Relaxed crystal structures

Sc2Fe3Ga4 (Fmmm), relaxed in r2SCAN:
{"group": "Fmmm", "cell": {"a": 5.084, "b": 8.693, "c": 12.535}, "sites": [["Sc", "8i", 0, 0, 0.3773], ["Fe", "4a", 0, 0, 0], ["Fe", "8e", 0.25, 0.25, 0], ["Ga", "16m", 0, 0.1684, 0.1657]]}

Sc2Fe3Ga4 (Cmc21), relaxed in r2SCAN:
{"group": "Cmc2_1", "cell": {"a": 5.356, "b": 14, "c": 7.441}, "sites": [["Sc", "4a", 0, 0.1277, 0], ["Sc", "4a", 0, 0.3614, 0.1826], ["Fe", "4a", 0, 0.2701, 0.6067], ["Fe", "8b", 0.2439, 0.0311, 0.3092], ["Ga", "4a", 0, 0.0786, 0.6026], ["Ga", "4a", 0, 0.4436, 0.5292], ["Ga", "8b", 0.2411, 0.204, 0.3621]]}

Sc2Fe3Ga4 (Cmc21), no spin, relaxed in r2SCAN:
{"group": "Cmc2_1", "cell": {"a": 5.234, "b": 13.751, "c": 7.36}, "sites": [["Sc", "4a", 0, 0.1228, 0], ["Sc", "4a", 0, 0.366, 0.1966], ["Fe", "4a", 0, 0.2833, 0.605], ["Fe", "8b", 0.2088, 0.0357, 0.2985], ["Ga", "4a", 0, 0.0853, 0.5938], ["Ga", "4a", 0, 0.4551, 0.5287], ["Ga", "8b", 0.2464, 0.2058, 0.3692]]}
